Relaxed surfaces of MgTa3Ru4 (Pmmm)

Miller indices refer to the conventional cell with roughly a = 3.2 Å, b = 4.5 Å, c = 8.9 Å. A slab's termination, or an adsorbate's site, needn't be the most stable one. Unless it was free, the lattice is the bulk crystal's, which may come from another functional.

A (001) slab (2 Mg, 8 Ru and 6 Ta atoms), relaxed in r2SCAN with the first 8 atoms held:
16
Lattice="3.1456 0 0 0 4.4452 0 0 0 30.4206" pbc="T T F"
Ta 0 0 11.862
Ru 1.573 2.223 11.862
Ru 1.573 0 14.009
Ta 0 2.223 14.147
Mg 0 0 16.273
Ru 1.573 2.223 16.273
Ta 0 2.223 18.4
Ru 1.573 0 18.538
Mg 0 0 7.247
Ru 1.573 2.223 7.639
Ta 0 2.223 9.489
Ru 1.573 0 9.775
Ta 0 0 20.728
Ru 1.573 2.223 20.682
Ru 1.573 0 22.749
Ta 0 2.223 22.995

A (010) slab (3 Mg, 12 Ru and 9 Ta atoms), relaxed in r2SCAN with the first 8 atoms held:
24
Lattice="3.1456 0 0 0 8.8235 0 0 0 26.0131" pbc="T T F"
Mg 0 0 11.895
Ru 1.573 2.265 11.895
Ta 0 4.412 11.895
Ru 1.573 6.559 11.895
Ru 1.573 0 14.118
Ta 0 2.126 14.118
Ru 1.573 4.412 14.118
Ta 0 6.697 14.118
Mg 0 0 7.262
Ta 0 4.412 7.374
Ru 1.573 2.404 7.624
Ru 1.573 6.419 7.624
Ta 0 2.1 9.612
Ta 0 6.723 9.612
Ru 1.573 0 9.716
Ru 1.573 4.412 9.717
Mg 0 0 16.308
Ru 1.573 2.252 16.334
Ru 1.573 6.571 16.334
Ta 0 4.412 16.444
Ru 1.573 0 18.419
Ru 1.573 4.412 18.436
Ta 0 2.077 18.594
Ta 0 6.746 18.594

A (112) slab (5 Mg, 20 Ru and 15 Ta atoms), relaxed in r2SCAN:
40
Lattice="5.4456 0 0 -1.8115 10.2092 0 0 0 23.8569" pbc="T T F"
Mg 1.825 8.91 7.172
Ta 0.013 3.854 7.415
Ta 1.834 1.237 7.458
Ru 4.608 1.365 7.641
Ru 0.859 6.229 7.629
Ta 3.68 6.429 7.56
Ru -0.889 9.016 7.587
Ru 2.715 3.819 7.682
Ta 3.622 10.086 9.585
Ru 2.709 0.042 9.744
Ru 0.894 2.523 9.732
Ta 3.644 2.534 9.673
Ru -0.874 5.011 9.699
Ta 1.812 5.154 9.717
Mg 0.017 7.647 9.71
Ru 2.749 7.622 9.708
Ta 1.812 1.23 11.928
Ru 4.534 1.23 11.928
Ru 2.729 3.707 11.901
Ru 0.906 6.334 11.928
Mg 3.629 6.334 11.928
Ta 1.821 8.809 11.87
Ta -0.009 3.859 11.987
Ru -0.917 8.962 11.956
Ru 0.914 2.418 14.113
Mg 1.795 5.022 14.147
Ru 4.509 5.047 14.149
Ta 0 7.515 14.14
Ru 0.918 10.146 14.125
Ru 2.686 7.657 14.158
Ta 3.613 10.134 14.183
Ta 3.635 2.582 14.272
Ru 4.461 1.094 16.216
Ru 0.952 6.439 16.228
Ru -0.904 8.849 16.175
Ru 2.701 3.652 16.27
Ta 3.577 6.24 16.297
Ta 1.789 1.223 16.399
Ta 1.799 8.814 16.442
Mg -0.014 3.759 16.685

A (011) slab (6 Mg, 24 Ru and 18 Ta atoms), relaxed in r2SCAN:
48
Lattice="6.2913 0 0 0 9.88 0 0 0 26.8097" pbc="T T F"
Mg 6.275 2.015 7.462
Ru 1.581 6.753 7.7
Ta 3.115 4.877 8.533
Ta 0.037 4.945 8.567
Ru 1.545 0.009 8.68
Ru 4.733 9.839 8.687
Ta 3.158 7.923 9.319
Ta 6.277 7.946 9.325
Ru 1.571 3.13 9.445
Ru 4.727 3.093 9.445
Ta 3.152 1.136 10.287
Ta 6.284 1.111 10.338
Ru 4.712 6.043 10.38
Ru 1.577 6.041 10.462
Mg 3.153 4.003 11.445
Mg 6.285 4.001 11.446
Ru 1.587 8.918 11.422
Ru 4.711 8.933 11.441
Ru 1.576 1.944 12.432
Ru 4.715 1.957 12.448
Ta 3.149 6.905 12.443
Ta 6.289 6.908 12.444
Ta 0.001 0.058 13.41
Ta 3.146 0.062 13.4
Ru 1.573 4.991 13.405
Ru 4.719 5.009 13.405
Ta 0.004 3.095 14.366
Ta 3.143 3.092 14.365
Ru 1.569 8.043 14.361
Ru 4.722 8.056 14.377
Ru 1.565 1.067 15.369
Ru 4.733 1.083 15.387
Mg 0.007 5.997 15.365
Mg 3.139 5.999 15.363
Ru 4.723 3.959 16.348
Ru 1.567 3.957 16.43
Ta 0.007 8.864 16.523
Ta 3.139 8.889 16.472
Ru 1.581 6.907 17.364
Ru 4.716 6.87 17.365
Ta 0.013 2.077 17.49
Ta 3.131 2.054 17.485
Ru 4.691 0.111 18.13
Ru 1.588 0.161 18.123
Ta 3.183 5.055 18.243
Ta 6.261 5.123 18.276
Ru 4.726 3.247 19.11
Mg 3.13 7.985 19.348
